Relaxed structures from a DFT study of the reaction Si-OH + HF → Si-F + H2O of one molecule with one Si-OH bond in amorphous SiO2 with one OH group to six Si (modelled as Si36O75H6)

They can include metastable forms, forms that only their symmetry keeps from distorting, and reference structures, such as a clean host or a free molecule. Many lattices were held, and may come from another functional. Learned potentials proposed many of the starting structures, and made any amorphous part.

A cell of the film after the reaction, with the volatile product taken out (1 F, 5 H, 74 O and 36 Si atoms), relaxed in r2SCAN+rVV10:
116
Lattice="12.1212 -0.1404 -0.359 -0.1419 11.7578 -0.3131 -0.3611 -0.3112 11.8695" pbc="T T T"
O 9.252 9.53 -0.261
Si 1.921 0.543 0.135
O 10.48 1.33 0.242
Si 7.601 4.284 0.159
O 7.925 5.814 0.528
O 8.8 3.282 0.554
Si 8.972 1.675 0.689
O 1.755 2.058 0.659
Si 2.208 3.598 0.706
O 6.273 3.717 0.87
O 2.534 11.318 0.873
O 3.455 7.611 1.11
Si 9.741 9.204 1.244
O 3.706 3.565 1.288
O 11.356 9.219 1.277
O 1.265 4.541 1.621
O 9.353 7.701 1.693
Si 8.023 6.795 1.815
O 6.817 7.89 1.842
Si 5.087 4.124 1.869
O 5.024 5.722 1.978
O 8.789 1.167 2.206
O 0.44 7.025 2.215
O 9.108 10.308 2.235
Si 3.961 6.851 2.44
Si 2.102 10.909 2.393
Si 0.22 8.57 2.644
O 1.624 9.373 2.576
O 5.769 10.161 2.74
Si 1.202 5.7 2.751
O 1.028 0.145 3.082
O 8.047 5.8 3.089
Si 6.133 8.632 3.105
O 2.708 6.145 3.178
Si 9.259 0.012 3.25
O 5.397 3.486 3.306
O 4.739 7.856 3.438
O 3.346 11.093 3.384
O 5.6 0.894 3.71
Si 4.918 11.144 3.707
O 10.762 0.291 3.782
O 11.672 8.48 3.759
O 0.321 2.504 4.017
O 0.414 5.129 4.034
H 7.969 6.081 4.008
Si 0.171 0.909 4.201
O 3.301 2.241 4.218
Si 4.924 2.274 4.232
H 7.477 0.6 4.414
O 7.151 8.603 4.353
O 8.251 0.025 4.515
H 2.847 1.741 4.91
Si 0.215 3.823 4.948
O 10.851 3.652 5.255
Si 11.169 8.639 5.275
O 5.055 10.774 5.272
O 9.576 8.961 5.354
O 0.821 0.55 5.649
O 5.487 2.507 5.729
Si 8.033 8.591 5.693
H 5.911 10.625 5.7
O 1.339 3.85 6.12
O 11.496 7.273 6.077
O 7.949 7.071 6.247
O -0.116 9.971 6.32
F 4.548 4.829 6.436
Si 0.362 11.458 6.677
Si 10.375 3.978 6.766
O 8.931 4.7 6.804
O 7.357 9.621 6.77
Si 4.794 3.334 6.913
O 3.35 2.689 7.297
O 11.515 4.973 7.383
O 11.435 0.268 7.474
Si 8.476 6.131 7.459
Si 11.35 6.574 7.531
Si 1.916 3.43 7.566
O 1.72 11.493 7.559
O 10.353 2.651 7.682
O 5.818 3.333 8.144
O 9.835 6.804 8.066
Si 11.523 1.69 8.243
O 0.865 2.456 8.307
Si 7.188 9.738 8.389
O 7.311 6.005 8.544
O 2.27 4.648 8.583
O 7.061 11.305 8.842
O 0.316 7.27 8.929
O 5.844 8.998 8.928
O 3.511 10.148 8.876
O 8.481 9.007 9.033
Si 2.08 10.861 8.999
H 7.316 5.322 9.235
O 0.888 9.812 9.297
Si 5.642 3.137 9.731
O 11.332 1.466 9.825
Si 4.67 9.612 9.87
O 9.85 10.976 9.858
Si 0.346 8.476 10.009
O 5.668 1.561 10.07
Si 2.86 4.641 10.092
O 10.944 8.566 10.127
O 4.258 3.823 10.181
Si 9.569 9.41 10.153
O 6.916 3.897 10.424
O 2.275 0.176 10.542
Si 6.482 0.222 10.464
O 3.107 6.149 10.582
O 5.3 10.862 10.707
Si 10.9 0.331 10.89
O 4.024 8.555 10.889
O 1.817 3.901 11.079
O 1.383 8.074 11.184
Si 2.898 7.52 11.402
O -0.092 11.438 11.532
O 7.563 0.606 11.59

A cell of the film with the gas or its products, at a minimum along the reaction's path (1 F, 7 H, 75 O and 36 Si atoms), relaxed in r2SCAN+rVV10:
119
Lattice="12.0737 -0.1073 0.0112 -0.1102 12.2191 0.2477 0.0128 0.2441 11.6212" pbc="T T T"
O 10.631 4.22 0.116
Si -0.02 3.621 0.256
O 5.701 3.949 0.295
Si 4.164 4.371 0.254
O 7.735 2.363 0.5
Si 11.169 7.592 0.596
O 5.094 8.891 0.588
O 11.839 1.98 0.686
H 6.152 6.47 0.738
Si 7.227 3.865 0.818
O 2.519 9.187 0.789
O 5.758 0.607 0.91
Si 7.366 0.837 0.865
O 7.722 8.613 0.916
O 10.345 8.85 1.191
O 0.847 4.381 1.422
O 10.408 -0.028 1.64
Si 3.914 9.291 1.602
O 3.481 4.25 1.709
F 5.907 6.337 1.654
O 3.291 0.925 1.824
H 0.065 5.995 1.77
O 11.777 6.788 1.875
Si 8.914 8.832 1.949
Si 4.687 0.121 2.015
Si 11.471 1.118 2.002
O 4.242 10.777 2.131
O 7.979 0.536 2.365
O 7.36 4.176 2.383
O 0.735 0.474 2.473
Si 2.074 4.131 2.489
O 8.611 10.25 2.627
Si 2.137 1.096 2.944
O 3.784 8.312 2.874
Si 9.108 11.745 2.883
O 10.852 2.089 3.15
O 8.932 7.682 3.088
H 0.755 7.818 3.06
O 1.928 2.686 3.184
O 5.292 0.466 3.468
O 1.935 5.259 3.61
O 1.205 8.409 3.693
Si 7.384 3.906 3.956
Si 2.748 8.319 4.13
O 2.541 0.328 4.295
O 6.276 2.796 4.293
O 8.855 3.387 4.354
O 9.681 11.746 4.407
Si 10.342 2.802 4.503
Si 9.515 7.674 4.601
Si 5.715 1.376 4.73
O 10.697 6.59 4.729
O 11.337 4.037 4.823
O 7.034 5.227 4.809
O 10.091 9.149 4.942
O 3.037 9.631 5.027
O 3.081 7.037 5.07
Si 2.275 5.645 5.16
Si 9.589 10.566 5.514
O 6.846 0.573 5.578
Si 11.386 5.443 5.63
O 8.332 7.342 5.649
O 5.487 10.462 5.623
O 4.4 1.6 5.655
Si 3.085 0.662 5.775
O 10.335 1.794 5.772
O 3.201 4.543 5.875
O 0.86 5.864 5.928
O 8.046 10.473 5.977
Si 7.293 6.18 6.08
Si 4 10.122 6.198
Si 6.693 11.264 6.334
O 1.899 1.47 6.504
H 2.892 3.99 6.603
O 5.899 6.859 6.56
O 10.482 10.875 6.837
O 3.408 11.516 6.787
O 10.592 5.349 7.033
H 0.349 10.351 7.038
O 7.947 5.34 7.312
O 4.246 8.943 7.294
Si 10.285 1.934 7.385
Si 5.383 7.87 7.704
O 1.077 10.402 7.675
O 9.366 3.176 7.845
O 11.815 2.171 7.874
Si 9.352 4.795 7.908
O 9.658 0.591 8.045
Si 1.28 1.81 7.951
O 6.52 11.219 7.962
O 6.723 8.621 8.254
Si 9.998 11.254 8.361
O 2.185 3.035 8.509
O 8.805 10.275 8.837
O 1.404 0.499 8.868
O 4.74 7.003 8.933
Si 7.205 10.049 8.854
Si 0.788 11.176 9.068
O 2.51 5.552 9.203
O 11.253 11.052 9.343
O 9.547 5.28 9.424
Si 2.215 4.05 9.758
Si 3.438 6.707 9.87
O 2.64 8.066 10.123
H 6.004 7.114 10.167
O 1.601 10.467 10.244
O 6.723 10.08 10.409
O 0.771 3.984 10.475
O 3.372 3.655 10.823
O 6.594 7.393 10.888
Si 9.602 5.473 11.017
Si 1.775 9.088 11.034
H 7.419 11.613 11.235
O 3.992 6.125 11.281
O 10.132 6.963 11.342
O 0.322 8.434 11.272
Si 6.522 8.888 11.517
O 8.151 5.162 11.631
O 7.942 12.32 11.645

A cell of the film with the gas or its products, at a minimum along the reaction's path (1 F, 7 H, 75 O and 36 Si atoms), relaxed in r2SCAN+rVV10:
119
Lattice="12.0737 -0.1073 0.0112 -0.1102 12.2191 0.2477 0.0128 0.2441 11.6212" pbc="T T T"
O 5.729 4.172 0.222
O 10.668 4.214 0.183
Si 4.153 4.457 0.192
O 8.239 5.026 0.182
Si 0.01 3.597 0.28
Si 11.269 7.616 0.604
O 5.174 8.525 0.585
O 11.857 1.951 0.686
O 2.677 9.289 0.68
O 7.687 2.545 0.847
O 7.826 8.447 0.846
Si 7.182 4.074 0.909
O 5.708 0.766 0.975
Si 7.314 0.979 0.965
O 10.416 8.851 1.2
O 0.899 4.34 1.438
Si 4.05 9.181 1.529
O 10.336 -0.011 1.609
O 3.532 4.247 1.668
O 3.221 0.581 1.798
H 0.151 5.995 1.766
O 11.865 6.787 1.877
Si 8.959 8.777 1.908
Si 11.443 1.087 1.988
O 4.598 10.637 1.97
Si 4.606 12.216 2.241
O 7.917 0.473 2.407
O 0.671 0.392 2.465
Si 2.141 4.051 2.473
O 7.06 4.576 2.465
O 8.585 10.206 2.536
H 6.562 6.211 2.763
O 3.713 8.297 2.826
Si 2.109 0.945 2.907
Si 9.067 11.695 2.857
F 6.201 7.053 3.001
O 2.039 2.558 3.057
O 9.024 7.644 3.062
H 0.709 7.862 3.068
O 10.883 2.07 3.153
O 5.22 0.315 3.492
O 1.996 5.109 3.655
O 1.16 8.479 3.676
Si 7.28 3.898 3.937
O 8.794 3.381 4.045
O 6.243 2.682 4.065
Si 2.706 8.344 4.096
O 2.455 0.26 4.313
Si 10.248 2.804 4.436
O 9.664 11.684 4.37
Si 9.509 7.642 4.603
Si 5.66 1.321 4.671
O 10.725 6.606 4.782
O 11.209 4.032 4.851
O 6.958 5.014 5.038
O 3.001 7.049 5.03
O 10.016 9.124 4.998
O 3.055 9.65 4.984
Si 2.287 5.617 5.179
Si 9.552 10.563 5.534
O 6.773 0.596 5.605
O 4.339 1.629 5.561
O 8.281 7.239 5.564
O 10.107 1.826 5.721
Si 11.36 5.422 5.671
O 5.49 10.445 5.68
Si 3.048 0.66 5.755
O 0.853 5.763 5.93
O 3.276 4.631 5.977
O 8.023 10.531 6.028
Si 7.25 6.147 6.147
Si 3.981 10.124 6.193
Si 6.659 11.293 6.397
O 1.888 1.49 6.496
H 2.951 4.021 6.65
O 5.864 6.867 6.561
O 10.457 10.898 6.843
O 3.412 11.534 6.777
H 0.292 10.464 7.041
O 10.578 5.364 7.087
Si 10.197 1.967 7.335
O 4.172 8.93 7.281
O 7.937 5.44 7.442
O 11.755 2.23 7.724
Si 5.344 7.892 7.693
O 1.039 10.544 7.652
O 9.299 3.207 7.843
Si 1.218 1.883 7.903
O 9.625 0.621 8.034
Si 9.336 4.823 7.974
O 6.493 11.269 8.026
O 6.674 8.683 8.196
Si 9.956 11.28 8.366
O 2.118 3.12 8.452
O 1.298 0.614 8.883
O 4.72 7.003 8.914
Si 7.163 10.064 8.897
O 8.767 10.305 8.854
Si 0.74 11.272 9.069
O 2.445 5.628 9.2
O 11.209 11.088 9.355
O 9.556 5.227 9.508
Si 2.195 4.109 9.722
Si 3.402 6.78 9.841
O 2.648 8.174 10.018
H 6.109 6.98 10.062
O 1.587 10.57 10.224
O 0.782 3.977 10.49
O 6.713 10.007 10.459
O 3.408 3.726 10.741
O 6.795 7.303 10.662
Si 1.839 9.187 10.988
Si 9.67 5.497 11.084
O 7.978 0.414 11.349
O 3.893 6.217 11.288
O 10.277 6.97 11.319
O 0.42 8.502 11.312
H 7.417 11.836 11.278
Si 6.604 8.683 11.461

A cell of the film with the gas or its products, at a minimum along the reaction's path (1 F, 7 H, 75 O and 36 Si atoms), relaxed in r2SCAN+rVV10:
119
Lattice="12.0737 -0.1073 0.0112 -0.1102 12.2191 0.2477 0.0128 0.2441 11.6212" pbc="T T T"
O 8.123 5.04 0.158
O 10.456 3.941 0.332
O 5.611 4.17 0.287
Si 4.037 4.458 0.254
Si 11.961 3.4 0.401
Si 11.289 7.465 0.732
O 11.924 1.832 0.753
O 7.59 2.537 0.797
O 5.161 8.655 0.796
O 2.63 9.333 0.802
Si 7.263 0.967 0.935
Si 7.087 4.07 0.932
O 7.74 8.218 0.907
O 5.663 0.705 1.001
O 10.324 8.663 1.226
O 0.74 4.291 1.556
O 3.398 4.215 1.723
Si 3.971 9.246 1.693
O 3.199 0.707 1.913
Si 8.876 8.659 1.94
O 10.25 12.109 1.882
H 0.097 5.918 1.995
Si 4.673 0.068 2.105
Si 11.445 0.998 2.053
O 11.863 6.735 2.069
O 4.45 10.696 2.203
O 7.914 0.445 2.35
O 8.521 10.149 2.435
O 7.01 4.509 2.49
O 0.661 0.338 2.616
Si 2.023 4.044 2.553
Si 9.025 11.625 2.817
Si 2.074 0.974 3.038
O 3.682 8.291 2.957
O 10.834 2.02 3.158
O 1.923 2.579 3.214
O 8.88 7.618 3.179
H 0.664 7.819 3.185
O 5.237 0.432 3.567
O 1.909 5.153 3.697
O 1.109 8.463 3.775
Si 7.281 3.94 3.975
O 8.792 3.395 4.055
Si 2.647 8.338 4.215
O 6.253 2.747 4.28
O 2.478 0.28 4.425
Si 10.217 2.765 4.443
O 9.563 11.61 4.351
Si 9.454 7.62 4.692
Si 5.665 1.364 4.807
O 10.636 6.54 4.838
O 11.195 3.971 4.906
O 10.008 9.099 5.028
O 7.044 5.091 5.069
O 2.951 7.037 5.137
O 2.972 9.65 5.098
Si 2.226 5.604 5.235
Si 9.496 10.53 5.551
O 6.76 0.569 5.711
O 4.341 1.632 5.711
O 10.059 1.75 5.7
Si 11.309 5.368 5.722
O 8.263 7.306 5.734
O 5.424 10.456 5.707
Si 3.043 0.668 5.88
O 3.235 4.605 5.988
O 0.794 5.744 5.99
O 7.969 10.474 6.062
Si 7.242 6.162 6.247
Si 3.936 10.124 6.28
H 2.935 3.844 6.497
Si 6.614 11.25 6.454
O 1.881 1.509 6.607
O 5.822 6.83 6.621
O 10.406 10.891 6.853
O 3.38 11.528 6.891
O 10.537 5.314 7.145
H 0.303 10.437 7.113
Si 10.112 1.914 7.312
O 4.148 8.926 7.346
O 7.922 5.475 7.569
O 11.66 2.172 7.736
O 9.187 3.156 7.76
Si 5.247 7.814 7.772
O 1.008 10.494 7.774
O 9.521 0.589 8.033
Si 1.13 1.878 7.984
Si 9.305 4.745 8.03
O 6.428 11.164 8.081
O 6.593 8.582 8.299
Si 9.885 11.264 8.372
O 1.952 3.146 8.56
O 4.528 6.901 8.883
O 8.713 10.268 8.853
O 1.21 0.6 8.957
H 8.124 7.337 9.04
Si 7.121 9.97 8.953
Si 0.661 11.255 9.163
O 2.246 5.68 9.337
H 9.505 7.913 9.442
O 11.119 11.076 9.384
O 9.603 4.99 9.583
Si 2.033 4.146 9.82
O 8.647 7.642 9.795
Si 3.302 6.782 9.919
O 2.647 8.234 10.125
O 1.449 10.565 10.367
O 6.7 9.933 10.53
O 0.624 4.007 10.6
O 3.273 3.746 10.8
F 6.276 7.327 10.784
Si 1.797 9.19 11.113
Si 9.624 5.333 11.157
O 7.911 0.419 11.297
H 7.373 11.817 11.261
O 3.771 6.227 11.38
O 10.471 6.68 11.436
O 0.429 8.425 11.475
Si 6.502 8.675 11.569

A cell of the film after the reaction, with the volatile product taken out (1 F, 5 H, 74 O and 36 Si atoms), relaxed in r2SCAN+rVV10:
116
Lattice="12.0737 -0.1073 0.0112 -0.1102 12.2191 0.2477 0.0128 0.2441 11.6212" pbc="T T T"
O 8.108 5.023 0.148
Si 4.06 4.421 0.248
O 5.626 4.106 0.258
O 10.538 4.134 0.268
Si 11.977 3.445 0.367
Si 11.203 7.547 0.704
O 5.129 8.581 0.733
O 11.799 1.899 0.759
O 7.634 2.505 0.758
O 2.597 9.253 0.818
Si 7.099 4.025 0.91
O 7.759 8.332 0.909
O 5.678 0.701 0.996
Si 7.282 0.945 0.955
O 10.336 8.774 1.304
O 0.792 4.307 1.51
O 3.436 4.201 1.725
Si 3.969 9.202 1.665
O 3.201 0.676 1.885
H 0.064 5.926 1.87
O 10.22 12.122 1.923
O 11.785 6.722 1.982
Si 8.872 8.728 1.988
Si 4.675 0.037 2.075
Si 11.405 1.032 2.065
O 4.465 10.667 2.121
O 7.905 0.485 2.407
Si 2.05 4.041 2.538
O 7.012 4.46 2.462
O 8.482 10.186 2.541
O 0.651 0.373 2.557
Si 9.011 11.661 2.889
Si 2.073 0.967 3.003
O 3.729 8.272 2.955
H 0.695 7.786 3.147
O 10.802 2.013 3.21
O 1.938 2.571 3.18
O 8.86 7.632 3.178
O 5.229 0.387 3.546
O 1.925 5.14 3.689
O 1.147 8.411 3.745
Si 7.252 3.938 3.968
O 8.776 3.435 4.114
Si 2.682 8.295 4.205
O 6.242 2.723 4.258
O 2.461 0.258 4.388
O 9.574 11.64 4.416
Si 10.199 2.788 4.487
Si 9.441 7.621 4.691
Si 5.66 1.334 4.777
O 10.63 6.547 4.817
O 11.212 3.983 4.892
O 6.947 5.127 5
O 10.002 9.099 5.029
O 2.985 6.995 5.127
O 2.991 9.602 5.101
Si 2.217 5.582 5.234
Si 9.505 10.522 5.585
O 6.767 0.553 5.677
O 4.336 1.592 5.68
Si 11.303 5.382 5.707
O 8.256 7.282 5.726
O 5.433 10.437 5.708
Si 3.034 0.639 5.846
O 10.03 1.811 5.771
O 3.148 4.518 5.995
O 0.784 5.78 5.975
O 7.975 10.456 6.084
Si 7.215 6.146 6.216
Si 3.947 10.098 6.282
Si 6.621 11.244 6.444
O 1.863 1.456 6.582
O 5.823 6.843 6.64
H 2.832 4.009 6.752
O 10.411 10.859 6.895
O 3.371 11.503 6.865
O 10.521 5.3 7.119
H 0.291 10.404 7.146
Si 10.127 1.916 7.387
O 4.181 8.93 7.378
O 7.885 5.363 7.474
O 11.689 2.14 7.772
Si 5.294 7.827 7.808
O 1.014 10.481 7.785
O 9.252 3.154 7.932
Si 1.162 1.845 7.975
Si 9.287 4.77 8.024
O 9.533 0.569 8.066
O 6.445 11.191 8.074
O 6.64 8.593 8.33
Si 9.902 11.243 8.416
O 2.007 3.125 8.516
O 4.576 6.927 8.933
O 8.728 10.249 8.913
O 1.266 0.585 8.969
Si 7.127 10.002 8.953
Si 0.689 11.246 9.177
O 2.304 5.635 9.314
O 11.149 11.085 9.416
O 9.529 5.21 9.547
Si 2.072 4.104 9.798
Si 3.325 6.758 9.925
O 2.607 8.176 10.138
O 1.491 10.552 10.371
O 6.687 9.977 10.532
O 0.655 3.949 10.558
F 6.498 7.365 10.74
O 3.287 3.704 10.804
Si 9.589 5.443 11.134
Si 1.77 9.157 11.109
H 7.37 11.762 11.304
O 7.945 0.334 11.368
O 3.805 6.191 11.376
O 10.222 6.904 11.403
O 0.359 8.451 11.431
Si 6.517 8.71 11.564

A cell of the film after the gas was taken out (6 H, 75 O and 36 Si atoms), relaxed in r2SCAN+rVV10:
117
Lattice="12.0737 -0.1073 0.0112 -0.1102 12.2191 0.2477 0.0128 0.2441 11.6212" pbc="T T T"
O 8.243 5.001 0.142
O 5.739 4.143 0.176
O 10.684 4.215 0.165
Si 4.169 4.433 0.179
Si 0.018 3.587 0.27
O 5.205 8.53 0.607
O 11.859 1.945 0.686
O 7.705 2.506 0.725
Si 11.266 7.588 0.655
O 2.698 9.27 0.73
Si 7.323 0.953 0.923
Si 7.194 4.034 0.869
O 7.832 8.437 0.865
O 5.713 0.75 0.957
O 10.421 8.82 1.272
O 0.915 4.325 1.427
O 10.347 -0.018 1.611
Si 4.084 9.183 1.556
O 3.55 4.214 1.655
O 3.227 0.576 1.801
H 0.136 5.946 1.79
O 11.846 6.735 1.919
Si 8.948 8.779 1.943
Si 4.73 0.01 2.003
Si 11.444 1.089 1.994
O 4.613 10.641 2.012
O 7.925 0.498 2.386
O 7.073 4.476 2.417
O 0.673 0.4 2.482
Si 2.159 4.038 2.462
O 8.573 10.222 2.539
Si 2.117 0.942 2.913
O 3.823 8.265 2.855
Si 9.065 11.71 2.856
O 10.865 2.075 3.148
O 2.05 2.555 3.068
O 8.933 7.666 3.119
H 0.768 7.797 3.053
O 5.239 0.369 3.49
O 2.021 5.112 3.633
O 1.236 8.433 3.629
Si 7.284 3.937 3.92
O 8.796 3.408 4.092
Si 2.767 8.307 4.096
O 6.244 2.736 4.165
O 2.473 0.249 4.314
Si 10.251 2.819 4.438
O 9.655 11.704 4.373
Si 9.495 7.666 4.636
Si 5.67 1.348 4.699
O 11.235 4.043 4.822
O 10.703 6.615 4.777
O 6.982 5.121 4.962
O 3.051 7.014 5.034
O 10.039 9.147 4.989
O 3.081 9.622 4.982
Si 2.294 5.599 5.168
Si 9.566 10.58 5.536
O 6.783 0.596 5.613
O 4.342 1.611 5.595
Si 11.364 5.431 5.648
O 8.295 7.3 5.646
O 10.137 1.844 5.729
O 5.501 10.446 5.682
Si 3.051 0.643 5.763
O 0.855 5.794 5.896
O 3.241 4.578 5.97
O 8.037 10.533 6.035
Si 7.266 6.163 6.154
Si 3.995 10.113 6.196
Si 6.67 11.295 6.401
O 1.879 1.457 6.502
O 5.87 6.859 6.584
H 2.909 4.015 6.68
O 10.476 10.907 6.846
O 3.405 11.511 6.779
O 10.59 5.352 7.066
H 0.327 10.434 7.086
Si 10.209 1.963 7.345
O 4.185 8.926 7.289
O 7.946 5.404 7.42
Si 5.351 7.888 7.712
O 1.059 10.497 7.717
O 11.765 2.202 7.755
Si 1.23 1.862 7.915
O 9.322 3.202 7.868
O 9.617 0.618 8.027
Si 9.355 4.819 7.967
O 6.502 11.263 8.031
O 6.682 8.678 8.21
O 2.128 3.117 8.436
Si 9.966 11.284 8.368
O 1.333 0.599 8.904
O 4.716 7.009 8.934
Si 7.179 10.062 8.899
O 8.783 10.298 8.851
Si 0.75 11.262 9.112
O 2.443 5.629 9.206
O 11.213 11.108 9.368
O 9.586 5.263 9.488
Si 2.201 4.101 9.713
Si 3.398 6.777 9.86
H 6.11 6.972 10.078
O 2.644 8.17 10.06
O 1.568 10.564 10.293
O 0.789 3.954 10.478
O 6.736 10.006 10.466
O 3.413 3.713 10.725
O 6.806 7.304 10.663
Si 1.841 9.176 11.043
Si 9.678 5.496 11.073
O 7.977 0.322 11.348
O 3.897 6.202 11.298
O 10.275 6.97 11.343
H 7.401 11.746 11.291
O 0.432 8.484 11.388
Si 6.626 8.681 11.462

A cell of the film with the gas or its products, at a minimum along the reaction's path (1 F, 7 H, 75 O and 36 Si atoms), relaxed in r2SCAN+rVV10:
119
Lattice="11.9688 -0.2539 -0.1469 -0.2523 11.9555 0.0988 -0.1467 0.0987 11.6706" pbc="T T T"
Si 11.278 1.58 -0.028
O 1.558 4.588 0.049
O 4.007 5.586 0
O 3.463 0.837 0.07
O 7.767 3.169 0.095
Si 8.044 4.771 0.308
Si 4.954 9.141 0.347
O 0.888 1.565 0.397
O 5.162 3.303 0.365
Si -0.019 4.649 0.383
O 6.609 5.478 0.569
O 4.868 10.755 0.653
Si 5.136 4.846 0.873
O 10.548 1.162 1.348
O 8.866 8.815 1.315
O 9.037 5.102 1.55
O 5.4 8.36 1.676
O 11.586 4.296 1.82
H 6.128 8.65 2.245
H 5.667 0.095 2.299
O 4.78 4.894 2.422
Si 10.833 0.182 2.606
O 5.43 0.987 2.586
Si 10.153 4.554 2.563
O 9.491 10.966 2.686
Si 9.094 9.405 2.807
O 0.074 11.71 2.756
O 2.87 0.341 2.918
O 9.524 3.23 3.257
Si 4.135 1.166 3.546
H 10.277 7.624 3.606
O 10.235 8.593 3.605
O 7.655 9.402 3.59
Si 1.392 11.451 3.643
O 3.851 2.749 3.712
O 10.533 5.595 3.77
Si 4.576 4.208 3.865
O 1.708 9.852 3.858
O 10.645 1.016 4.011
O 6.041 4.078 4.522
Si 10.119 2.457 4.552
O 3.617 5.223 4.673
O 1.047 5.592 4.91
O 1.361 0.098 5.024
O 4.384 0.511 5.024
Si 11.468 5.078 5.03
O 4.035 9.775 4.98
Si 2.529 9.212 5.135
Si 7.537 10.026 5.107
H 9.189 11.632 5.14
O 11.255 3.459 5.154
O 6.285 11.03 5.198
O 2.552 7.62 5.297
H 6.202 3.808 5.437
Si 2.495 6.009 5.495
O 8.882 10.805 5.533
O 9.031 2.186 5.727
Si 4.743 11.065 5.651
O 7.36 8.815 6.151
O 10.991 5.919 6.322
O 1.857 9.897 6.483
Si 0.979 11.282 6.526
O 11.417 10.607 6.602
O 2.636 5.529 7.048
Si 8.592 2.861 7.145
O 6.998 3.17 7.122
O 8.5 6.656 7.101
O 4.497 10.954 7.243
O 9.375 4.229 7.368
Si 9.809 5.764 7.418
Si 8.176 8.211 7.396
O 1.88 3.046 7.501
O 1.741 0.346 7.567
O 4.465 3.626 7.571
O 9.616 8.927 7.573
F 4.573 7.967 7.716
Si 2.971 4.192 7.902
Si 10.51 10.213 7.869
O 5.586 1.237 8.055
O 11.6 1.555 8.072
Si 5.757 2.828 8.121
Si 1.26 1.745 8.231
H 3.91 8.385 8.267
O 9.622 11.476 8.33
O 8.976 1.913 8.399
H 2.099 9.261 8.35
Si 5.104 11.655 8.553
Si 10.243 0.985 8.783
O 7.345 8.394 8.762
O 10.408 6.163 8.857
O 6.48 10.906 8.955
O 2.683 9.067 9.102
O 11.545 9.891 9.076
O 2.889 4.461 9.494
O 6.104 3.246 9.638
O 1.842 1.748 9.729
Si 6.944 9.587 9.771
O 4.125 11.598 9.844
O 2.041 6.782 10.219
O 10.511 0.88 10.379
Si 9.96 6.334 10.394
Si 2.229 8.348 10.501
O 8.619 5.46 10.658
O 9.655 7.867 10.731
O 8.228 10.037 10.653
Si 2.556 5.373 10.781
O 5.797 9.032 10.753
Si 0.014 10.202 10.774
O 1.067 11.389 10.997
Si 1.828 0.942 11.124
O 0.804 8.837 11.075
O 5.97 1.125 11.249
Si 6.198 2.722 11.174
O 10.992 3.245 11.25
Si 4.657 0.164 11.265
O 11.185 5.856 11.324
Si 9.317 9.225 11.517
O 3.363 8.674 11.588
O 10.697 10.081 11.61

A cell of the film with the gas or its products, at a minimum along the reaction's path (1 F, 7 H, 75 O and 36 Si atoms), relaxed in r2SCAN+rVV10:
119
Lattice="11.9688 -0.2539 -0.1469 -0.2523 11.9555 0.0988 -0.1467 0.0987 11.6706" pbc="T T T"
Si 11.335 1.611 -0.061
O 4.053 5.588 0.004
O 10.919 9.978 0.018
O 3.502 0.828 0.056
O 7.81 3.171 0.079
O 3.687 8.54 0.073
O 0.954 1.628 0.349
O 5.204 3.302 0.33
Si 8.082 4.774 0.289
Si 0.019 4.676 0.355
Si 5.114 9.19 0.456
O 6.648 5.477 0.556
O 4.933 10.801 0.725
Si 5.181 4.835 0.866
O 10.621 1.181 1.319
O 8.903 8.828 1.322
O 9.086 5.114 1.516
O 11.641 4.327 1.793
O 5.619 8.451 1.78
H 5.685 0.111 2.269
O 4.836 4.878 2.415
H 6.317 8.777 2.369
Si 10.204 4.578 2.531
Si 10.92 0.203 2.575
O 5.513 0.992 2.632
O 9.58 10.983 2.668
O 0.165 11.74 2.709
Si 9.179 9.426 2.805
O 2.938 0.412 2.953
O 9.585 3.247 3.22
Si 4.223 1.182 3.595
H 10.364 7.64 3.588
O 10.329 8.61 3.578
O 7.749 9.439 3.608
Si 1.462 11.488 3.634
O 10.565 5.633 3.726
O 3.961 2.761 3.784
O 1.861 9.902 3.794
Si 4.601 4.256 3.883
O 10.726 1.041 3.978
Si 10.194 2.482 4.513
O 6.047 4.248 4.599
O 3.538 5.232 4.592
O 4.236 9.788 4.904
O 1.341 0.091 5.009
Si 11.456 5.13 5.022
O 1.02 5.75 4.988
O 4.466 0.506 5.069
O 11.324 3.497 5.103
Si 2.704 9.267 5.058
Si 7.662 10.071 5.123
H 9.354 11.628 5.144
O 2.735 7.674 5.212
O 6.438 11.109 5.231
H 6.214 3.834 5.456
Si 2.515 6.092 5.478
O 9.037 10.803 5.535
O 9.107 2.22 5.687
Si 4.882 11.07 5.654
O 7.444 8.852 6.157
O 10.823 5.874 6.291
O 2.118 10 6.397
Si 1.124 11.273 6.523
O 11.621 10.483 6.707
O 2.76 5.595 7.015
Si 8.623 2.79 7.132
O 7.014 3.017 7.081
O 8.414 6.647 7.206
O 4.667 10.875 7.248
Si 9.723 5.731 7.449
O 0.769 7.826 7.446
Si 8.216 8.238 7.426
O 1.871 0.401 7.518
O 1.936 3.111 7.474
O 9.295 4.194 7.485
O 4.529 3.679 7.568
O 9.691 8.865 7.586
H 1.476 8.351 7.847
Si 3.033 4.252 7.871
Si 10.678 10.074 7.934
O 11.693 1.546 8.047
O 5.446 1.24 8.097
Si 5.772 2.804 8.11
Si 1.355 1.779 8.191
H 0.403 7.288 8.161
O 9.048 1.779 8.318
O 9.821 11.376 8.368
Si 5.135 11.641 8.581
Si 10.352 0.924 8.749
O 10.428 6.165 8.842
O 7.349 8.505 8.761
O 6.564 11.025 9.032
O 11.601 9.667 9.2
F 2.63 9.18 9.357
O 2.926 4.555 9.456
O 6.185 3.238 9.607
O 1.952 1.797 9.689
Si 7.034 9.688 9.815
O 4.164 11.504 9.879
O 2.116 6.874 10.281
O 10.579 0.899 10.354
Si 9.984 6.353 10.384
O 8.645 5.475 10.637
O 9.683 7.884 10.733
Si 2.344 8.397 10.719
O 8.346 10.102 10.663
Si 2.604 5.42 10.773
O 5.919 9.119 10.828
Si 0.094 10.188 10.863
O 1.066 11.458 10.915
Si 1.881 0.984 11.078
Si 6.247 2.72 11.148
O 6.003 1.126 11.216
O 11.024 3.276 11.224
Si 4.699 0.154 11.271
O 11.225 5.887 11.297
O 0.965 8.923 11.355
Si 9.386 9.243 11.54
O 1.446 4.721 11.679
